Relaxed crystal structures

Ca4SiO2 (I4/mmm), relaxed in r2SCAN:
{"group": "I4/mmm", "cell": {"a": 4.836, "c": 23.75}, "sites": [["Ca", "2a", 0, 0, 0], ["Ca", "2b", 0, 0, 0.5], ["Ca", "4e", 0, 0, 0.2045], ["Ca", "8g", 0, 0.5, 0.1034], ["Si", "4e", 0, 0, 0.3287], ["O", "4c", 0, 0.5, 0], ["O", "4e", 0, 0, 0.0989]]}

Ca4SiO2 (Pnma), relaxed in r2SCAN:
{"group": "Pnma", "cell": {"a": 12.249, "b": 3.467, "c": 13.157}, "sites": [["Si", "4c", 0.7599, 0.25, 0.6708], ["O", "4c", 0.4467, 0.25, 0.0949], ["O", "4c", 0.4647, 0.25, 0.6089], ["Ca", "4c", 0.1761, 0.25, 0.1562], ["Ca", "4c", 0.1169, 0.25, 0.4798], ["Ca", "4c", 0.5394, 0.25, 0.7915], ["Ca", "4c", 0.409, 0.25, 0.4337]]}

Ca4SiO2 (Cmmm), relaxed in r2SCAN:
{"group": "Cmmm", "cell": {"a": 4.988, "b": 13.401, "c": 4.485}, "sites": [["Si", "2a", 0, 0, 0], ["Ca", "4i", 0, 0.3784, 0], ["Ca", "4j", 0, 0.1525, 0.5], ["O", "4j", 0, 0.3221, 0.5]]}

Ca4SiO2 (I4/mmm), relaxed in r2SCAN:
{"group": "I4/mmm", "cell": {"a": 4.72, "c": 120.234}, "sites": [["Ca", "2a", 0, 0, 0], ["Ca", "2b", 0, 0, 0.5], ["O", "4c", 0, 0.5, 0], ["Ca", "8g", 0, 0.5, 0.0201], ["O", "4e", 0, 0, 0.0202], ["O", "4e", 0, 0, 0.48], ["Ca", "4e", 0, 0, 0.0408], ["Ca", "4e", 0, 0, 0.4605], ["O", "8g", 0, 0.5, 0.0404], ["Ca", "8g", 0, 0.5, 0.0615], ["Ca", "8g", 0, 0.5, 0.1004], ["Ca", "8g", 0, 0.5, 0.1394], ["Ca", "8g", 0, 0.5, 0.1785], ["Ca", "8g", 0, 0.5, 0.2178], ["O", "4e", 0, 0, 0.061], ["O", "4e", 0, 0, 0.1002], ["O", "4e", 0, 0, 0.1392], ["O", "4e", 0, 0, 0.1781], ["O", "4e", 0, 0, 0.2171], ["Ca", "4e", 0, 0, 0.0808], ["Ca", "4e", 0, 0, 0.1198], ["Ca", "4e", 0, 0, 0.1589], ["Ca", "4e", 0, 0, 0.1981], ["Ca", "4e", 0, 0, 0.2401], ["Si", "4e", 0, 0, 0.4194], ["Si", "4e", 0, 0, 0.3805], ["Si", "4e", 0, 0, 0.3416], ["Si", "4e", 0, 0, 0.303], ["Si", "4e", 0, 0, 0.2653]]}

Ca4SiO2 (P4mm), relaxed in r2SCAN:
{"group": "P4mm", "cell": {"a": 4.73, "c": 59.682}, "sites": [["Ca", "1a", 0, 0, 0], ["Ca", "1b", 0.5, 0.5, -0.0025], ["O", "2c", 0.5, 0, -0.0019], ["Ca", "2c", 0.5, 0, 0.039], ["O", "1a", 0, 0, 0.0392], ["O", "1b", 0.5, 0.5, 0.0388], ["Ca", "1a", 0, 0, 0.0797], ["Ca", "1b", 0.5, 0.5, 0.0794], ["O", "2c", 0.5, 0, 0.0794], ["Ca", "2c", 0.5, 0, 0.12], ["O", "1a", 0, 0, 0.1197], ["O", "1b", 0.5, 0.5, 0.12], ["Ca", "1a", 0, 0, 0.1615], ["Ca", "1b", 0.5, 0.5, 0.1592], ["O", "2c", 0.5, 0, 0.1605], ["Ca", "2c", 0.5, 0, 0.2029], ["O", "1a", 0, 0, 0.2001], ["Si", "1b", 0.5, 0.5, 0.2316], ["Ca", "1a", 0, 0, 0.2442], ["Ca", "1b", 0.5, 0.5, 0.2826], ["Si", "1a", 0, 0, 0.294], ["Ca", "2c", 0.5, 0, 0.3274], ["O", "1b", 0.5, 0.5, 0.3286], ["Ca", "1b", 0.5, 0.5, 0.3671], ["Si", "1a", 0, 0, 0.3692], ["Ca", "2c", 0.5, 0, 0.4065], ["O", "1b", 0.5, 0.5, 0.4072], ["Ca", "1b", 0.5, 0.5, 0.446], ["Si", "1a", 0, 0, 0.4468], ["Ca", "2c", 0.5, 0, 0.4852], ["O", "1b", 0.5, 0.5, 0.4856], ["Ca", "1b", 0.5, 0.5, 0.5246], ["Si", "1a", 0, 0, 0.525], ["Ca", "2c", 0.5, 0, 0.5637], ["O", "1b", 0.5, 0.5, 0.564], ["Ca", "1b", 0.5, 0.5, 0.603], ["Si", "1a", 0, 0, 0.6033], ["Ca", "2c", 0.5, 0, 0.6422], ["O", "1b", 0.5, 0.5, 0.6424], ["Ca", "1b", 0.5, 0.5, 0.6815], ["Si", "1a", 0, 0, 0.6817], ["Ca", "2c", 0.5, 0, 0.7207], ["O", "1b", 0.5, 0.5, 0.7208], ["Ca", "1b", 0.5, 0.5, 0.76], ["Si", "1a", 0, 0, 0.7601], ["Ca", "2c", 0.5, 0, 0.7992], ["O", "1b", 0.5, 0.5, 0.7992], ["Ca", "1b", 0.5, 0.5, 0.8384], ["Si", "1a", 0, 0, 0.8385], ["Ca", "2c", 0.5, 0, 0.8776], ["O", "1b", 0.5, 0.5, 0.8777], ["Ca", "1b", 0.5, 0.5, 0.9169], ["Si", "1a", 0, 0, 0.9168], ["Ca", "2c", 0.5, 0, 0.9558], ["O", "1b", 0.5, 0.5, 0.9567]]}

Ca4SiO2 (C2/m), relaxed in r2SCAN:
{"group": "C2/m", "cell": {"a": 83.798, "b": 4.733, "c": 6.73, "beta": 90.05}, "sites": [["Ca", "2a", 0, 0, 0], ["Ca", "2c", 0, 0, 0.5], ["Si", "4i", 0.5197, 0, 0.2493], ["Ca", "4i", 0.5198, 0, 0.7514], ["O", "4i", 0.0197, 0, 0.7488], ["Ca", "4i", 0.0401, 0, -0.0077], ["Ca", "4i", 0.0389, 0, 0.4918], ["Si", "4i", 0.5592, 0, 0.7513], ["Ca", "4i", 0.5592, 0, 0.249], ["O", "4i", 0.0592, 0, 0.2511], ["Ca", "4i", 0.08, 0, 0.014], ["Ca", "4i", 0.0778, 0, 0.5149], ["Si", "4i", 0.5986, 0, 0.2507], ["Ca", "4i", 0.5987, 0, 0.7504], ["O", "4i", 0.0986, 0, 0.7488], ["Ca", "4i", 0.1199, 0, -0.0201], ["Ca", "4i", 0.1169, 0, 0.4802], ["Si", "4i", 0.6378, 0, 0.7524], ["Ca", "4i", 0.638, 0, 0.2466], ["O", "4i", 0.1382, 0, 0.2462], ["Ca", "4i", 0.1598, 0, 0.0165], ["Ca", "4i", 0.1562, 0, 0.5167], ["Si", "4i", 0.6774, 0, 0.262], ["Ca", "4i", 0.6769, 0, 0.7446], ["O", "4i", 0.177, 0, 0.7312], ["Ca", "4i", 0.1958, 0, 0.4094], ["Ca", "4i", 0.2002, 0, 0.895], ["O", "4i", 0.7024, 0, 0.8462], ["O", "4i", 0.2191, 0, 0.1389], ["O", "4i", 0.2191, 0, 0.6211], ["Ca", "4i", 0.7184, 0, 0.1185], ["Ca", "4i", 0.721, 0, 0.6273], ["Ca", "4i", 0.2391, 0, 0.3743], ["Ca", "4i", 0.2401, 0, 0.8769], ["O", "4i", 0.7399, 0, 0.369], ["O", "4i", 0.7401, 0, 0.8761]]}

Ca4SiO2 (P2/m), relaxed in r2SCAN:
{"group": "P2/m", "cell": {"a": 4.747, "b": 4.716, "c": 58.926, "beta": 88.44}, "sites": [["Ca", "1a", 0, 0, 0], ["Ca", "1e", 0.5, 0.5, 0], ["O", "1b", 0, 0.5, 0], ["O", "1d", 0.5, 0, 0], ["Ca", "2m", 0.4861, 0, 0.041], ["Ca", "2n", 0.9861, 0.5, 0.041], ["O", "2m", 0.9861, 0, 0.0412], ["O", "2n", 0.4862, 0.5, 0.0407], ["Ca", "2m", 0.9719, 0, 0.0831], ["Ca", "2n", 0.4728, 0.5, 0.0806], ["O", "2m", 0.4722, 0, 0.0823], ["O", "2n", 0.9722, 0.5, 0.0823], ["Ca", "2m", 0.4576, 0, 0.1255], ["Ca", "2n", 0.9576, 0.5, 0.1253], ["O", "2m", 0.958, 0, 0.1244], ["Ca", "2m", 0.9443, 0, 0.1648], ["Si", "2n", 0.4443, 0.5, 0.1649], ["Ca", "2m", 0.4308, 0, 0.2046], ["Ca", "2n", 0.9308, 0.5, 0.2046], ["O", "2m", 0.9309, 0, 0.2045], ["Ca", "2m", 0.9174, 0, 0.2444], ["Si", "2n", 0.4174, 0.5, 0.2443], ["Ca", "2m", 0.4039, 0, 0.2841], ["Ca", "2n", 0.904, 0.5, 0.2841], ["O", "2m", 0.904, 0, 0.284], ["Ca", "2m", 0.8903, 0, 0.3238], ["Si", "2n", 0.3906, 0.5, 0.3238], ["Ca", "2m", 0.3768, 0, 0.3636], ["Ca", "2n", 0.8771, 0.5, 0.3635], ["O", "2m", 0.8771, 0, 0.3635], ["Ca", "2m", 0.8623, 0, 0.4033], ["Si", "2n", 0.3651, 0.5, 0.4032], ["Ca", "2m", 0.3494, 0, 0.4429], ["Ca", "2n", 0.8584, 0.5, 0.4427], ["O", "2m", 0.853, 0, 0.4427], ["Ca", "2m", 0.7849, 0, 0.4826], ["Si", "2n", 0.3737, 0.5, 0.4806]]}

Ca4SiO2 (Amm2), relaxed in r2SCAN:
{"group": "Amm2", "cell": {"a": 4.721, "b": 4.721, "c": 118.731}, "sites": [["Ca", "2a", 0, 0, 0], ["Ca", "2a", 0, 0, 0.0393], ["Ca", "2a", 0, 0, 0.0788], ["Ca", "2a", 0, 0, 0.1183], ["Ca", "2a", 0, 0, 0.1577], ["Ca", "2a", 0, 0, 0.1972], ["Ca", "2a", 0, 0, 0.2367], ["Ca", "2a", 0, 0, 0.2762], ["Ca", "2a", 0, 0, 0.3157], ["Ca", "2a", 0, 0, 0.3552], ["Ca", "2a", 0, 0, 0.3965], ["Ca", "2a", 0, 0, 0.4378], ["Ca", "2a", 0, 0, 0.4791], ["Ca", "2a", 0, 0, 0.5196], ["Ca", "2a", 0, 0, 0.5591], ["Ca", "2a", 0, 0, 0.5985], ["Ca", "2a", 0, 0, 0.638], ["Ca", "2a", 0, 0, 0.6775], ["Ca", "2a", 0, 0, 0.7169], ["Ca", "2a", 0, 0, 0.7564], ["Ca", "2a", 0, 0, 0.7959], ["Ca", "2a", 0, 0, 0.8354], ["Ca", "2a", 0, 0, 0.8753], ["Ca", "2a", 0, 0, 0.9171], ["Ca", "2a", 0, 0, 0.9581], ["Ca", "2b", 0.5, 0, 0.4177], ["Ca", "2b", 0.5, 0, 0.4582], ["Ca", "2b", 0.5, 0, 0.5], ["Ca", "2b", 0.5, 0, 0.5393], ["Ca", "2b", 0.5, 0, 0.5788], ["Ca", "2b", 0.5, 0, 0.6183], ["Ca", "2b", 0.5, 0, 0.6577], ["Ca", "2b", 0.5, 0, 0.6972], ["Ca", "2b", 0.5, 0, 0.7367], ["Ca", "2b", 0.5, 0, 0.7762], ["Ca", "2b", 0.5, 0, 0.8157], ["Ca", "2b", 0.5, 0, 0.8552], ["Ca", "2b", 0.5, 0, 0.8965], ["Ca", "2b", 0.5, 0, 0.9377], ["Ca", "2b", 0.5, 0, 0.9779], ["Si", "2b", 0.5, 0, 0.0197], ["Si", "2b", 0.5, 0, 0.0591], ["Si", "2b", 0.5, 0, 0.0985], ["Si", "2b", 0.5, 0, 0.138], ["Si", "2b", 0.5, 0, 0.1774], ["Si", "2b", 0.5, 0, 0.2169], ["Si", "2b", 0.5, 0, 0.2563], ["Si", "2b", 0.5, 0, 0.2957], ["Si", "2b", 0.5, 0, 0.3349], ["Si", "2b", 0.5, 0, 0.3725], ["O", "2a", 0, 0, 0.4178], ["O", "2a", 0, 0, 0.4588], ["O", "2a", 0, 0, 0.4997], ["O", "2a", 0, 0, 0.5393], ["O", "2a", 0, 0, 0.5788], ["O", "2a", 0, 0, 0.6183], ["O", "2a", 0, 0, 0.6577], ["O", "2a", 0, 0, 0.6972], ["O", "2a", 0, 0, 0.7366], ["O", "2a", 0, 0, 0.7761], ["O", "2a", 0, 0, 0.8155], ["O", "2a", 0, 0, 0.855], ["O", "2a", 0, 0, 0.8955], ["O", "2a", 0, 0, 0.9381], ["O", "2a", 0, 0, 0.9793], ["O", "2b", 0.5, 0, 0.3992], ["O", "2b", 0.5, 0, 0.4386], ["O", "2b", 0.5, 0, 0.4794], ["O", "2b", 0.5, 0, 0.9177], ["O", "2b", 0.5, 0, 0.9585]]}

Ca4SiO2 (P4/nmm), relaxed in r2SCAN:
{"group": "P4/nmm", "origin": 2, "cell": {"a": 6.696, "c": 23.799}, "sites": [["O", "2a", 0.75, 0.25, 0], ["Ca", "4d", 0, 0, 0], ["Ca", "4f", 0.75, 0.25, 0.0984], ["Si", "2c", 0.25, 0.25, 0.096], ["Si", "2c", 0.25, 0.25, 0.8996], ["O", "4f", 0.75, 0.25, 0.1971], ["Ca", "8j", 0.003, 0.003, 0.1965], ["Ca", "4f", 0.75, 0.25, 0.2959], ["Si", "2c", 0.25, 0.25, 0.284], ["Si", "2c", 0.25, 0.25, 0.695], ["O", "4f", 0.75, 0.25, 0.3965], ["Ca", "8j", 0.0156, 0.0156, 0.3942], ["O", "2c", 0.25, 0.25, 0.415], ["Ca", "2b", 0.75, 0.25, 0.5], ["Ca", "2c", 0.25, 0.25, 0.5032], ["O", "4e", 0, 0, 0.5]]}

Ca4SiO2 (Amm2), relaxed in r2SCAN:
{"group": "Amm2", "cell": {"a": 4.738, "b": 4.638, "c": 24.443}, "sites": [["Ca", "2a", 0, 0, 0], ["Ca", "2b", 0.5, 0, 0.5094], ["O", "2a", 0, 0, 0.5034], ["Ca", "2a", 0, 0, 0.5986], ["Si", "2b", 0.5, 0, 0.0922], ["Ca", "2a", 0, 0, 0.1959], ["Ca", "2b", 0.5, 0, 0.6955], ["O", "2a", 0, 0, 0.6935], ["Ca", "2a", 0, 0, 0.7923], ["Si", "2b", 0.5, 0, 0.2816], ["Ca", "2a", 0, 0, 0.4013], ["Ca", "2b", 0.5, 0, 0.8846], ["O", "2a", 0, 0, 0.8965], ["O", "2b", 0.5, 0, 0.4211]]}

Ca4SiO2 (P4/nmm), relaxed in r2SCAN:
{"group": "P4/nmm", "origin": 2, "cell": {"a": 4.842, "c": 36.344}, "sites": [["Ca", "2a", 0.75, 0.25, 0], ["Ca", "2c", 0.25, 0.25, 0.1776], ["Ca", "2c", 0.25, 0.25, 0.3705], ["Ca", "2c", 0.25, 0.25, 0.5002], ["Ca", "2c", 0.25, 0.25, 0.6327], ["Ca", "2c", 0.25, 0.25, 0.7666], ["Ca", "4f", 0.75, 0.25, 0.0997], ["Ca", "4f", 0.75, 0.25, 0.3008], ["Ca", "4f", 0.75, 0.25, 0.4343], ["Si", "2c", 0.25, 0.25, 0.0501], ["Si", "2c", 0.25, 0.25, 0.2569], ["Si", "2c", 0.25, 0.25, 0.8496], ["O", "2b", 0.75, 0.25, 0.5], ["O", "2c", 0.25, 0.25, 0.4341], ["O", "2c", 0.25, 0.25, 0.5653], ["O", "2c", 0.25, 0.25, 0.6958], ["O", "4f", 0.75, 0.25, 0.3686]]}
